Relaxed surfaces of K3TaTe2Se2 (Pnma)

Miller indices refer to the conventional cell with roughly a = 10.0 Å, b = 11.9 Å, c = 9.7 Å. A slab's termination, or an adsorbate's site, needn't be the most stable one. Unless it was free, the lattice is the bulk crystal's, which may come from another functional.

A (111) slab (24 K, 16 Se, 8 Ta and 16 Te atoms), relaxed in r2SCAN+rVV10 with the first 24 atoms held:
64
Lattice="13.8518 0 0 6.6725 13.7141 0 0 0 27.5713" pbc="T T F"
Te 11.339 6.959 11.774
Se 7.81 4.362 11.969
Se 6.506 11.175 12.043
Te 9.692 13.692 11.986
K 15.857 6.637 12.505
K 12.22 10.915 12.487
K 8.174 8.257 12.607
K 6.184 1.34 12.708
Te 15.805 13.267 12.714
Se 13.754 3.848 12.848
Se 4.024 3.902 12.755
K 10.48 3.282 13.816
K 17.73 10.174 13.755
Se 14.456 9.608 14.724
Se 10.334 9.554 14.817
Te 12.406 0.189 14.857
K 8.174 12.116 14.863
K 6.184 5.199 14.964
K 2.139 2.541 15.084
K 12.354 6.819 15.067
Se 7.853 2.281 15.528
Se 6.549 9.094 15.603
Te 11.339 13.478 15.585
Te 16.871 6.497 15.797
K 10.662 13.54 8.404
Se 7.277 13.259 8.847
Te 5.276 3.221 8.938
Se 17.054 12.967 8.853
K 5.178 10.385 9.063
K 13.025 8.789 9.2
K 8.892 6.133 9.408
K 8.338 1.773 9.533
Te 11.314 3.358 9.519
Se 14.53 5.806 9.558
Te 9.626 10.013 9.632
Se 13.291 12.353 9.639
K 1.944 2.814 10.247
Ta 15.53 12.036 10.405
Ta 8.227 12.006 10.623
Te 5.364 7.21 10.665
Te 16.002 9.497 10.696
Ta 12.806 4.954 10.94
Ta 5.596 4.658 11.118
K 12.321 0.515 11.322
K 15.889 12.941 16.25
Ta 8.762 8.798 16.453
Ta 15.404 8.502 16.632
Ta 6.131 1.45 16.949
Te 12.208 3.959 16.875
Te 8.994 6.246 16.906
Ta 12.68 1.42 17.166
K 12.415 10.642 17.324
Se 1.068 1.103 17.932
Te 4.732 3.443 17.939
Se 13.681 7.65 18.013
K 6.021 11.683 18.038
Te 16.896 10.098 18.052
K 5.467 7.323 18.163
K 15.186 4.667 18.371
K 9.181 3.071 18.508
Te 9.082 10.235 18.633
Se 7.081 0.197 18.724
Se 11.157 0.489 18.718
K 10.369 13.63 19.167

A (011) slab (24 K, 16 Se, 8 Ta and 16 Te atoms), relaxed in r2SCAN+rVV10 with the first 28 atoms held:
64
Lattice="9.9722 0 0 0 15.2512 0 0 0 30.3678" pbc="T T F"
Te 3.277 3.395 12.421
Te 1.709 11.02 12.421
K 0.525 1.321 12.531
K 4.461 8.946 12.531
K 5.511 0.785 13.191
Ta 2.01 5.552 13.166
K 9.447 8.411 13.191
Ta 2.976 13.178 13.166
Se 9.778 4.983 13.867
Se 5.18 12.608 13.867
K 6.37 4.786 14.11
K 8.588 12.411 14.11
Te 3.277 6.724 15.125
Te 1.709 14.349 15.125
Te 8.263 1.103 15.243
Te 6.695 8.729 15.243
K 1.384 3.041 16.258
K 3.602 10.667 16.258
Se 4.792 2.844 16.501
Se 0.194 10.47 16.501
Ta 6.996 2.275 17.202
K 0.525 7.042 17.177
Ta 7.962 9.9 17.202
K 4.461 14.667 17.177
K 5.511 6.506 17.836
K 9.447 14.132 17.836
Te 8.263 4.432 17.946
Te 6.695 12.058 17.946
Te 8.328 7.374 7.807
Te 6.63 15 7.807
K 3.751 1.524 9.051
K 1.235 9.15 9.051
Se 0.172 1.506 9.189
Se 4.814 9.132 9.189
Ta 7.904 0.882 9.762
K 4.558 5.738 9.814
Ta 7.055 8.508 9.762
K 0.429 13.364 9.814
K 9.341 4.95 10.216
K 5.618 12.575 10.216
Te 6.588 2.989 10.62
Te 8.371 10.614 10.62
Se 1.884 7.006 11.27
Se 3.102 14.632 11.27
Se 6.952 6.958 11.593
Se 8.006 14.584 11.593
Se 1.966 0.869 18.775
Se 3.02 8.494 18.775
Se 6.87 0.82 19.098
Se 8.089 8.446 19.098
Te 1.602 4.838 19.747
Te 3.385 12.464 19.747
K 4.355 2.877 20.151
K 0.632 10.503 20.151
K 9.544 2.088 20.554
Ta 2.918 6.944 20.605
K 5.415 9.714 20.554
Ta 2.068 14.57 20.605
Se 5.159 6.32 21.179
Se 9.8 13.946 21.179
K 8.737 6.303 21.317
K 6.221 13.928 21.317
Te 3.342 0.453 22.56
Te 1.644 8.078 22.56

A (010) slab (12 K, 8 Se, 4 Ta and 8 Te atoms), relaxed in r2SCAN+rVV10:
32
Lattice="9.6138 0 0 0 9.9722 0 0 0 25.9496" pbc="T T F"
Te 5.364 1.779 7.837
Te 9.056 6.765 7.837
K 1.965 0.636 7.935
K 2.842 5.622 7.935
Ta 4.541 2.991 9.989
Se 2.142 3.147 9.98
K 8.45 3.696 9.971
Ta 0.265 7.977 9.989
Se 2.665 8.133 9.98
K 5.971 8.682 9.971
Se 8.987 0.214 10.111
Se 5.434 5.2 10.111
Te 5.322 1.696 12.123
Te 9.099 6.682 12.123
K 1.957 0.521 12.318
K 2.85 5.508 12.318
K 6.763 4.465 13.631
K 7.657 9.451 13.631
Te 0.515 3.29 13.827
Te 4.292 8.276 13.827
Se 4.18 4.772 15.839
Se 0.627 9.758 15.839
K 3.643 1.29 15.978
Se 6.948 1.839 15.97
Ta 9.348 1.995 15.961
K 1.164 6.276 15.978
Se 7.472 6.825 15.97
Ta 5.072 6.981 15.961
K 6.772 4.35 18.014
K 7.648 9.336 18.014
Te 0.557 3.208 18.112
Te 4.25 8.194 18.112

A (110) slab (24 K, 16 Se, 8 Ta and 16 Te atoms), relaxed in r2SCAN+rVV10 with the first 28 atoms held:
64
Lattice="9.6138 0 0 0 15.4796 0 0 0 31.1111" pbc="T T F"
K 7.635 2.113 12.78
K 3.787 5.052 12.801
Te 0.586 7.912 12.867
Se 7.038 5.384 13.195
Ta 9.417 5.455 13.279
K 2.828 10.529 13.583
K 6.786 8.744 13.714
Ta 0.196 13.818 14.018
Se 2.576 13.889 14.103
Te 9.028 11.361 14.43
K 1.979 1.681 14.517
K 5.827 14.221 14.497
Se 4.1 7.248 15.407
Te 5.393 2.374 15.481
Te 0.586 4.632 15.63
Se 8.907 15.237 15.704
K 6.786 5.325 16.594
K 1.02 8.264 16.614
Te 4.221 11.124 16.681
Se 7.383 8.596 17.008
Ta 5.003 8.668 17.093
K 1.979 13.741 17.397
K 7.635 11.956 17.528
Ta 4.611 1.55 17.832
Se 2.231 1.621 17.916
Te 5.393 14.573 18.244
K 8.594 1.953 18.31
K 2.828 4.893 18.331
Te 6.12 11.018 8.121
Se 3.848 0.341 8.154
Te 3.788 4.361 9.008
K 1.035 1.825 9.282
Se 7.246 2.052 9.254
K 6.522 14.217 9.301
Ta 4.855 2.03 9.483
K 2.1 7.367 9.737
K 7.158 5.268 9.866
Se 2.387 10.723 10.028
Ta 4.765 10.469 10.255
K 2.909 13.882 10.784
Te 5.231 7.963 10.879
K 8.698 10.981 10.853
Se 0.663 4.038 11.582
Te 9.119 14.619 11.601
Te 4.311 1.362 11.964
Se 5.543 11.894 12.025
Te 9.118 5.644 19.147
Se 0.736 10.591 19.086
Se 5.47 2.968 19.53
Te 4.312 7.866 19.511
Te 0.424 14.522 20.232
K 7.716 8.603 20.327
K 3.891 11.504 20.258
Ta 9.572 12.016 20.856
Se 7.194 11.762 21.083
K 2.351 1.737 21.245
K 6.907 15.118 21.374
Ta 0.048 4.976 21.628
K 5.842 5.18 21.829
K 1.715 8.268 21.81
Se 2.439 4.954 21.857
Te 8.595 2.645 22.103
Se 8.655 6.664 22.957
Te 1.313 11.467 22.99

A (210) slab (36 K, 24 Se, 12 Ta and 24 Te atoms), relaxed in r2SCAN+rVV10 with the first 40 atoms held:
96
Lattice="9.6138 0 0 0 25.6931 0 0 0 30.1581" pbc="T T F"
Te 9.028 11.173 12.375
Te 5.393 24.019 12.375
K 6.786 4.934 12.579
K 7.635 17.78 12.579
K 2.828 6.678 12.984
K 1.979 19.524 12.984
Te 0.586 0.439 13.188
Te 4.221 13.285 13.188
Se 4.1 3.003 13.751
Se 0.707 15.849 13.751
Te 9.028 7.221 14.04
Te 5.393 20.067 14.04
K 6.786 0.814 14.314
K 7.635 13.661 14.314
Ta 0.196 9.689 14.375
Ta 4.611 22.535 14.375
Se 2.576 9.732 14.477
Se 2.231 22.578 14.477
K 5.827 9.932 14.952
K 8.594 22.778 14.952
K 1.02 3.615 15.206
K 3.787 16.462 15.206
Se 7.383 3.815 15.681
Se 7.038 16.662 15.681
Ta 5.003 3.858 15.783
K 1.979 12.732 15.844
Ta 9.417 16.705 15.783
K 2.828 25.579 15.844
Te 4.221 6.326 16.118
Te 0.586 19.173 16.118
Se 8.907 10.544 16.407
Se 5.514 23.391 16.407
Te 9.028 0.262 16.97
Te 5.393 13.108 16.97
K 7.635 6.869 17.174
K 6.786 19.716 17.174
K 1.979 8.613 17.579
K 2.828 21.46 17.579
Te 4.221 2.374 17.783
Te 0.586 15.22 17.783
Te 5.993 8.825 7.936
Te 8.428 21.671 7.936
K 1.851 4.901 8.425
K 2.956 17.747 8.425
Se 0.949 1.001 9.229
Se 3.858 13.847 9.229
Te 5.079 5.04 9.617
Te 9.341 17.886 9.617
Se 2.273 7.987 9.677
Se 2.534 20.833 9.677
Ta 4.648 7.622 9.798
Ta 0.159 20.468 9.798
K 6.372 11.53 10.043
K 8.049 24.377 10.043
K 8.589 7.945 10.52
K 5.831 20.791 10.52
K 3.798 1.889 10.813
K 1.009 14.736 10.813
Se 7.112 1.775 10.974
Se 7.308 14.622 10.974
Ta 9.475 1.912 11.141
Ta 4.946 14.758 11.141
K 2.787 10.785 11.275
K 2.02 23.631 11.275
Te 0.578 4.404 11.549
Te 4.229 17.251 11.549
Se 5.461 8.455 11.904
Se 8.96 21.302 11.904
Se 0.654 5.092 18.254
Se 4.153 17.938 18.254
Te 5.385 9.143 18.609
Te 9.036 21.989 18.609
K 7.594 2.762 18.883
K 6.827 15.609 18.883
Ta 4.668 11.635 19.017
Ta 0.139 24.481 19.017
Se 2.305 11.771 19.184
Se 2.502 24.618 19.184
K 8.605 11.658 19.346
K 5.816 24.504 19.346
K 3.782 5.602 19.638
K 1.025 18.449 19.638
K 1.565 2.017 20.115
K 3.242 14.863 20.115
Ta 9.455 5.925 20.36
Ta 4.966 18.772 20.36
Se 7.08 5.56 20.482
Te 0.273 8.507 20.541
Se 7.341 18.406 20.482
Te 4.534 21.353 20.541
Se 5.756 12.546 20.929
Se 8.664 25.393 20.929
K 6.658 8.646 21.733
K 7.763 21.492 21.733
Te 1.186 4.722 22.222
Te 3.621 17.569 22.222

A (101) slab (24 K, 16 Se, 8 Ta and 16 Te atoms), relaxed in r2SCAN+rVV10 with the first 26 atoms held:
64
Lattice="11.8394 0 0 0 13.8518 0 0 0 29.8556" pbc="T T F"
K 0.725 8.17 12.527
K 5.195 8.17 12.527
Ta 2.96 11.762 12.721
Ta 2.96 5.108 13.004
K 8.88 10.044 13.233
K 6.645 0.488 13.256
K 11.115 0.488 13.256
Te 0.816 3.653 13.32
Te 5.104 3.653 13.32
Te 0.816 11.392 14.164
Te 5.104 11.392 14.164
Se 2.96 6.839 14.64
K 8.88 4.534 14.701
K 2.96 1.125 15.154
Se 8.88 12.671 15.216
Te 6.735 8.118 15.692
Te 11.024 8.118 15.692
Te 6.735 2.006 16.536
Te 11.024 2.006 16.536
K 0.725 5.17 16.599
K 5.195 5.17 16.599
K 2.96 9.467 16.623
Ta 8.88 0.551 16.852
Ta 8.88 7.749 17.135
K 6.645 11.34 17.328
K 11.115 11.34 17.328
K 8.88 11.511 8.057
Se 8.88 6 8.322
Te 6.664 1.387 8.829
Te 11.095 1.387 8.829
Te 6.709 9.185 9.531
Te 11.05 9.185 9.531
Ta 8.88 7.753 9.887
K 2.96 2.702 10.073
Ta 8.88 1.098 10.209
K 0.387 12.262 10.235
K 5.533 12.262 10.235
K 6.688 4.712 10.359
K 11.071 4.712 10.359
Se 2.96 6.016 10.805
Se 2.96 10.213 10.936
Se 8.88 12.748 11.164
Se 2.96 0.131 11.848
Se 8.88 2.664 11.992
Se 8.88 6.825 12.108
Se 2.96 12.686 17.748
Se 2.96 2.994 17.864
Se 8.88 5.527 18.008
Se 2.96 6.763 18.691
Se 8.88 9.298 18.919
Se 8.88 13.495 19.051
K 0.768 0.947 19.496
K 5.152 0.947 19.496
Ta 2.96 4.561 19.647
K 6.307 7.249 19.621
K 11.453 7.249 19.621
K 8.88 2.957 19.783
Ta 2.96 11.758 19.969
Te 0.789 10.325 20.325
Te 5.131 10.325 20.325
Te 0.744 4.272 21.027
Te 5.175 4.272 21.027
Se 2.96 13.511 21.534
K 2.96 8 21.798

A (221) slab (36 K, 24 Se, 12 Ta and 24 Te atoms), relaxed in r2SCAN+rVV10 with the first 43 atoms held:
96
Lattice="15.4796 0 0 6.4243 20.6852 0 0 0 28.6645" pbc="T T F"
Te 4.051 11.867 11.884
Se 3.454 1.555 12.136
K 4.471 4.863 12.149
Te 10.543 15.634 12.248
Ta 8.086 16.513 12.153
K 16.852 20.3 12.345
K 8.163 7.987 12.406
Te 10.78 10.336 12.567
K 11.375 19.12 12.719
Se 4.803 8.031 12.982
Se 8.015 18.694 13.109
Te 16.318 4.904 13.224
Ta 13.236 10.911 13.239
K 20.223 17.986 13.274
K 16.579 12.752 13.432
Se 6.666 15.051 13.387
Se 11.444 6.133 13.632
K 17.011 8.433 13.587
K 13.367 3.199 13.745
Ta 4.874 10.274 13.781
Te 17.272 16.281 13.795
Se 10.095 2.491 13.91
Se 13.308 13.154 14.037
K 6.736 2.065 14.3
Te 7.331 10.849 14.452
K 9.948 13.197 14.613
K 1.259 0.885 14.674
Te 7.568 5.551 14.772
Ta 10.024 4.672 14.866
K 13.639 16.321 14.87
Se 14.656 19.629 14.883
Te 14.06 9.317 15.135
Te 13.106 0.119 15.429
Ta 1.662 4.764 15.698
Se 3.454 10.492 15.681
K 4.471 13.8 15.694
Te 4.118 3.885 15.792
K 10.427 8.551 15.89
K 8.163 16.924 15.951
Te 10.78 19.272 16.112
K 4.95 7.371 16.264
Se 20.283 16.967 16.527
Se 17.07 6.945 16.654
Se 15.09 1.49 8.007
K 20.121 19.175 8.352
Te 4.43 3.674 8.797
K 14.474 19.858 8.845
Te 11.111 1.067 8.854
Se 11.173 20.214 9.085
Ta 13.44 1.919 9.655
Te 7.166 16.632 9.692
K 1.266 3.391 10.109
K 8.081 20.129 10.077
Se 17.964 17.871 10.192
Ta 4.962 1.579 10.252
Se 13.402 4.225 10.35
Se 16.486 14.264 10.375
K 13.295 13.968 10.761
K 19.722 15.067 10.781
K 10.179 3.809 10.853
Te 7.459 1.748 11.071
Ta 16.433 16.441 11.32
Te 14.023 17.439 11.281
Se 14.736 10.605 11.432
K 7.728 12.693 11.428
K 13.576 7.354 11.586
Te 14.168 0.461 11.718
K 13.819 6.096 16.231
Te 16.384 13.802 16.667
Se 15.663 3.297 16.833
Ta 13.247 19.802 16.814
K 10.09 0.94 16.96
Se 11.272 15.061 16.956
K 16.948 17.239 17.232
Te 10.945 4.522 17.322
K 13.329 12.309 17.32
Ta 20.309 19.198 17.35
Se 6.893 1.339 17.648
Se 10.126 11.395 17.679
K 16.706 10.052 17.919
K 6.801 11.177 17.938
K 3.594 1.397 18.052
Te 7.434 14.465 18.115
Te 7.237 19.838 18.197
Ta 9.928 13.693 18.381
K 13.601 1.839 18.712
Te 13.919 18.095 18.67
K 10.428 17.412 19.131
Se 18.737 19.432 19.111
Ta 17.012 13.474 19.197
Te 3.86 12.293 19.313
K 20.23 15.954 19.761
Se 15.271 12.122 20.104
Se 17.075 15.615 20.23
K 13.898 15.116 20.534
Te 10.63 14.119 20.835

A (221) slab (60 K, 40 Se, 20 Ta and 40 Te atoms), relaxed in r2SCAN+rVV10 with the first 45 atoms held:
160
Lattice="15.4796 0 0 6.4243 20.6852 0 0 0 35.7542" pbc="T T F"
Te 13.106 0.119 15.429
Ta 1.662 4.764 15.698
Se 3.454 10.492 15.681
K 4.471 13.8 15.694
Te 4.118 3.885 15.792
K 10.427 8.551 15.89
K 8.163 16.924 15.951
Te 10.78 19.272 16.112
K 4.95 7.371 16.264
Se 20.283 16.967 16.527
Se 17.07 6.945 16.654
K 13.799 6.237 16.819
Te 16.318 13.84 16.769
Ta 13.236 19.847 16.783
Se 15.722 3.303 16.932
K 10.155 1.003 16.977
K 17.011 17.369 17.132
Se 11.444 15.07 17.177
Te 10.848 4.532 17.34
K 13.367 12.135 17.29
Ta 20.354 19.21 17.325
Se 10.095 11.427 17.455
Se 6.883 1.405 17.582
K 6.736 11.001 17.845
Te 7.331 19.785 17.997
K 3.524 1.448 18.158
K 16.739 9.821 18.219
Te 7.568 14.487 18.316
K 7.215 4.572 18.415
Se 8.232 7.88 18.428
Ta 10.024 13.608 18.411
Te 14.06 18.254 18.68
Te 13.106 9.055 18.974
K 13.526 2.051 19.239
Ta 17.142 13.701 19.243
Se 18.934 19.428 19.226
Te 4.118 12.821 19.337
K 10.427 17.487 19.435
K 1.738 5.175 19.496
Te 4.356 7.523 19.657
K 20.43 16.307 19.809
Se 13.858 5.218 20.072
Se 17.07 15.881 20.199
Te 9.894 2.091 20.314
Ta 6.812 8.099 20.328
Se 15.09 1.491 8.032
K 19.967 19.197 8.359
Te 11.096 1.102 8.868
Te 4.557 3.691 8.951
K 14.526 19.623 8.976
Se 11.173 20.204 9.107
Te 6.859 16.776 9.618
Ta 13.435 1.924 9.673
K 1.31 3.409 10.127
Se 17.649 17.855 10.06
K 8.05 20.151 10.058
Ta 5.039 1.535 10.323
Se 16.409 14.183 10.346
Se 13.407 4.224 10.37
K 13.204 13.743 10.687
K 19.602 15.034 10.761
K 10.148 3.817 10.886
Te 7.539 1.569 11.138
Ta 16.31 16.342 11.316
Te 13.849 17.186 11.409
Se 14.892 10.488 11.493
K 7.765 12.588 11.515
Te 14.157 0.453 11.735
K 13.572 7.311 11.666
Te 4.236 11.806 11.866
Te 10.243 15.322 11.871
Ta 7.899 16.46 12.003
Se 3.555 1.51 12.231
Te 10.862 10.298 12.243
K 16.883 20.24 12.346
K 4.491 4.773 12.375
K 11.285 19.081 12.513
K 8.217 7.925 12.598
Se 4.802 7.983 12.991
Se 8.067 18.585 13.065
Te 16.329 5.047 13.204
Ta 13.26 10.818 13.182
Se 6.473 15.086 13.335
K 20.219 18.06 13.314
K 16.66 12.736 13.36
Se 11.255 6.122 13.541
K 16.993 8.542 13.633
K 13.378 3.231 13.705
Te 17.336 16.205 13.741
Ta 4.919 10.22 13.798
Se 10.107 2.447 13.948
Se 13.356 13.072 13.959
K 6.639 1.935 14.326
Te 7.403 10.707 14.519
K 1.274 0.793 14.632
K 10.083 13.147 14.605
Te 7.481 5.425 14.802
Ta 9.965 4.621 14.873
K 13.759 16.264 14.936
Se 14.701 19.605 14.931
Te 13.901 9.225 15.154
K 13.807 15.184 20.407
K 10.155 9.991 20.487
Se 15.716 12.237 20.47
K 6.97 0.306 20.748
K 10.563 5.654 20.664
Se 5.239 3.302 20.821
Ta 13.944 7.459 20.862
Te 10.838 13.534 20.88
Se 6.838 10.349 21.054
Se 10.109 20.45 21.051
K 6.894 19.966 21.516
Te 16.384 7.961 21.66
K 3.398 10.374 21.684
K 16.789 18.733 21.756
K 7.23 13.519 22.017
Ta 3.843 1.883 22.14
Se 8.196 16.796 22.088
Te 1.497 3.016 22.285
Te 7.624 6.646 22.376
Te 13.253 18.039 22.519
Te 13.335 1.145 22.671
Se 12.493 7.663 22.72
Ta 10.884 1.998 22.751
K 3.987 5.925 22.819
K 13.488 10.995 22.856
K 17.156 14.196 23.016
Te 19.696 16.727 23.139
K 7.574 3.307 23.26
K 14.003 4.506 23.28
Se 10.779 4.173 23.734
Te 9.914 11.088 23.716
Se 13.745 14.177 23.673
Se 4.692 12.368 23.925
Se 9.586 0.474 24.03
Ta 6.703 17.031 23.954
K 10.149 18.805 24.079
K 6.841 9.652 24.408
K 10.413 14.528 24.379
Te 4.912 1.525 24.507
Ta 13.861 16.41 24.48
Se 3.676 8.687 24.758
Se 6.904 19.218 24.84
K 10.259 7.298 24.982
K 15.849 8.362 25.114
K 18.999 19.512 25.102
Te 16.389 11.688 25.163
Ta 3.425 10.988 25.408
Te 16.262 16.951 25.408
Te 7.265 15.229 25.753
K 13.743 19.782 25.773
K 19.29 14.71 26.159
Se 12.233 16.747 26.172
Ta 10.533 10.752 26.254
Te 12.851 9.554 26.375
K 13.776 13.189 26.892
Se 8.793 9.405 27.162
Se 10.605 12.883 27.31
Te 4.163 11.469 27.845
K 7.464 12.381 27.833

A (131) slab (48 K, 32 Se, 16 Ta and 32 Te atoms), relaxed in r2SCAN+rVV10 with the first 56 atoms held:
128
Lattice="13.8518 0 0 6.1657 23.902 0 0 0 30.5274" pbc="T T F"
Te 15.298 21.816 12.165
Se 10.334 1.784 12.427
Se 0.605 1.877 12.374
K 15.35 18.303 12.395
Te 1.953 6.05 12.462
K 15.484 13.466 12.58
Se 7.346 13.019 12.835
Se 6.549 0.993 12.878
Ta 8.763 0.229 13.313
K 7.668 19.655 13.293
K 12.857 7.602 13.351
Ta 7.73 23.885 13.454
Ta 5.615 11.597 13.646
K 8.174 3.979 13.748
Ta 12.268 11.352 13.786
K 5.677 15.828 13.806
Se 14.482 10.588 14.221
Se 5.999 22.464 14.264
K 11.713 22.017 14.519
Te 5.227 5.531 14.637
Se 6.575 9.704 14.726
Se 10.697 9.797 14.672
K 11.847 17.18 14.704
Te 11.899 13.667 14.934
Te 11.339 4.798 15.055
K 12.354 1.504 15.159
Te 16.364 16.536 15.176
K 17.223 20.741 15.246
K 3.301 8.729 15.281
K 2.005 4.064 15.368
Te 4.16 12.934 15.352
Te 3.019 0.771 15.473
Te 8.625 15.803 15.594
K 8.677 12.291 15.823
Se 13.95 19.767 15.802
Te 9.132 0.038 15.891
Se 9.828 19.673 15.855
K 8.811 7.453 16.009
Se 14.525 7.006 16.263
Se 6.042 18.882 16.306
K 14.847 13.642 16.721
Ta 8.256 18.118 16.742
K 6.184 1.589 16.78
Ta 14.909 17.873 16.882
Ta 12.794 5.585 17.074
Ta 5.596 5.339 17.214
K 12.857 9.816 17.234
K 7.668 21.869 17.176
Se 7.81 4.576 17.649
Se 13.178 16.451 17.692
K 5.041 16.004 17.947
Se 4.024 3.785 18.1
K 5.175 11.167 18.133
Te 18.572 23.42 18.065
Se 13.754 3.691 18.154
Te 5.227 7.655 18.362
Te 5.16 17.181 7.782
K 5.097 5.663 7.883
Te 9.673 4.776 8.327
Te 11.087 16.062 8.411
K 15.546 16.355 8.537
K 10.657 8.367 8.721
Te 2.093 3.912 8.756
K 8.511 18.349 8.807
Se 3.163 7.896 9.033
Se 7.344 8.054 9.171
Se 13.889 18.955 9.361
Se 13.287 7.023 9.575
Ta 1.67 6.235 9.846
K 8.179 2.055 9.998
K 5.846 13.644 9.965
Ta 8.207 6.024 10.081
Ta 12.312 17.408 10.267
Ta 5.174 17.224 10.38
K 12.281 21.51 10.551
Se 6.395 4.622 10.795
K 14.889 9.674 10.85
K 12.363 4.212 11.082
Se 7.315 16.476 11.125
Te 11.876 11.478 11.175
Se 17.379 15.674 11.188
K 18.53 23.123 11.331
Te 18.571 19.583 11.409
Te 4.149 10.928 11.579
K 5.103 7.581 11.745
Se 13.416 15.823 11.663
Te 9.199 22.631 11.704
K 3.735 2.866 11.829
K 10.166 14.721 11.824
Te 10.626 18.742 11.784
K 8.67 9.988 12.017
Te 9.694 6.695 12.125
Te 10.83 22.775 18.403
K 11.854 19.482 18.51
K 10.624 2.702 18.698
Te 9.898 10.728 18.743
K 10.359 14.75 18.703
Te 11.325 6.839 18.824
K 15.421 21.89 18.783
Se 7.108 13.647 18.864
Te 16.376 18.542 18.949
Te 15.805 9.887 19.118
K 1.995 6.348 19.196
Se 16.997 13.796 19.339
K 1.996 1.356 19.445
Se 13.209 12.994 19.402
Te 8.648 17.992 19.352
Se 7.964 0.946 19.732
K 5.635 19.797 19.678
K 8.243 7.961 19.976
Ta 15.35 12.246 20.147
Ta 8.212 12.062 20.261
Ta 12.318 23.446 20.446
K 6.18 3.513 20.53
K 14.678 15.827 20.562
Ta 18.855 23.235 20.681
Se 7.237 22.448 20.952
Se 6.635 10.515 21.167
Se 13.181 21.416 21.356
Se 17.361 21.574 21.494
K 12.013 11.122 21.72
Te 12.266 1.657 21.772
K 9.867 21.104 21.807
K 4.978 13.115 21.99
Te 9.437 13.408 22.116
Te 4.686 0.793 22.2
K 15.427 23.807 22.644
Te 15.364 12.289 22.746

A (321) slab (48 K, 32 Se, 16 Ta and 32 Te atoms), relaxed in r2SCAN+rVV10 with the first 56 atoms held:
128
Lattice="18.2221 0 0 2.4519 22.4469 0 0 0 28.9305" pbc="T T F"
Se 18.422 2.75 12.136
K 11.458 14.911 12.217
K 11.2 0.854 12.408
Te 9.509 6.273 12.487
Se 16.462 10.204 12.532
K 4.832 11.147 12.605
Te 7.34 13.75 12.565
Ta 17.106 0.856 12.731
Ta 9.014 11.766 12.844
Te 19.227 16.56 12.825
Te 14.607 1.59 12.904
K 3.395 19.271 12.871
K 2.664 0.791 13.285
Te 5.054 3.502 13.33
Ta 15.268 8.297 13.312
Te 9.675 18.473 13.252
Ta 7.175 19.206 13.425
Te 16.942 6.313 13.59
K 1.227 8.916 13.55
Se 7.819 9.858 13.623
Te 14.773 13.789 13.668
K 13.081 19.209 13.747
K 12.823 5.152 13.939
Se 5.859 17.312 14.019
Se 1.374 12.379 14.099
K 10.913 8.853 14.427
Se 10.697 12.356 14.423
K 17.799 20.083 14.403
Se 8.512 0.025 14.507
K 8.296 3.529 14.503
K 3.862 14.745 14.528
Se 17.836 0.002 14.831
Se 15.802 17.516 14.911
K 6.386 7.23 14.992
K 8.58 15.62 15.183
Se 11.39 2.523 15.307
Te 2.268 6.069 15.34
Te 6.888 21.039 15.262
K 17.982 3.466 15.38
Ta 14.486 15.622 15.506
Ta 3.942 4.085 15.619
Te 14.155 8.879 15.6
K 16.545 11.59 15.646
Te 11.987 16.356 15.679
Te 4.603 10.791 16.027
Ta 10.195 0.616 16.087
K 18.266 15.557 16.06
Te 2.434 18.268 16.105
Ta 2.103 11.525 16.2
K 14.377 1.235 16.325
Se 2.747 2.177 16.398
Te 9.701 6.108 16.443
Te 14.321 21.079 16.365
K 8.009 11.528 16.523
K 10.203 19.917 16.714
Se 19.009 9.631 16.794
Te 15.192 19.519 7.796
K 2.932 11.901 8.109
Te 3.415 6.254 8.581
Se 8.891 5.548 8.664
Se 5.286 9.941 9.008
Se 18.292 15.326 9.131
K 18.23 18.773 9.271
K 11.428 7.491 9.48
Se 3.143 17.756 9.628
K 13.904 0.113 9.685
K 10.071 18.715 9.847
Ta 3.74 8.419 9.987
Ta 13.997 19.489 10.089
Te 12.14 21.348 10.071
Te 1.41 9.619 10.196
Te 12.273 3.79 10.311
K 6.068 4.949 10.321
Ta 1.951 15.888 10.482
Ta 9.742 4.461 10.592
K 7.677 8.522 10.563
Te 10.21 11.139 10.587
Se 12.975 17.37 10.622
Te 3.566 13.852 10.838
K 5.87 16.479 10.812
Te 19.726 21.473 10.887
K 15.647 4.451 11.053
Se 8.408 2.595 11.209
K 18.233 12.697 11.263
Se 6.498 20.081 11.319
K 16.006 16.489 11.63
K 2.149 5.398 11.83
Se 13.516 7.717 11.819
Se 15.63 20.016 11.764
K 9.171 22.326 11.906
Se 4.572 7.787 12.164
K 13.204 11.077 12.31
K 6.006 1.304 16.621
Se 14.638 4.594 16.767
K 12.49 12.502 17.024
Se 5.694 4.664 17.112
K 17.06 6.984 17.1
Se 6.032 14.813 17.166
K 5.656 18.339 17.301
Se 15.164 14.747 17.612
Se 10.802 9.787 17.721
K 3.428 22.132 17.667
K 3.562 7.931 17.878
Te 1.935 13.355 18.044
K 15.791 18.349 18.119
Te 18.095 20.976 18.093
Te 9 1.242 18.344
Ta 9.468 7.92 18.338
Se 8.687 17.459 18.309
K 11.532 3.86 18.368
Ta 19.71 18.94 18.448
K 13.142 7.432 18.61
Te 6.936 8.591 18.619
Te 17.799 2.763 18.735
Ta 7.665 15.339 18.841
Ta 15.469 3.962 18.943
Te 9.521 13.481 18.86
K 11.59 16.114 19.083
K 5.305 12.268 19.245
Se 18.518 17.072 19.303
K 7.781 4.89 19.45
K 3.431 16.056 19.659
Se 3.37 19.503 19.799
Se 13.923 2.44 19.922
Te 15.794 6.127 20.35
Se 10.319 6.834 20.266
K 16.278 0.48 20.822
Te 6.47 15.309 21.134
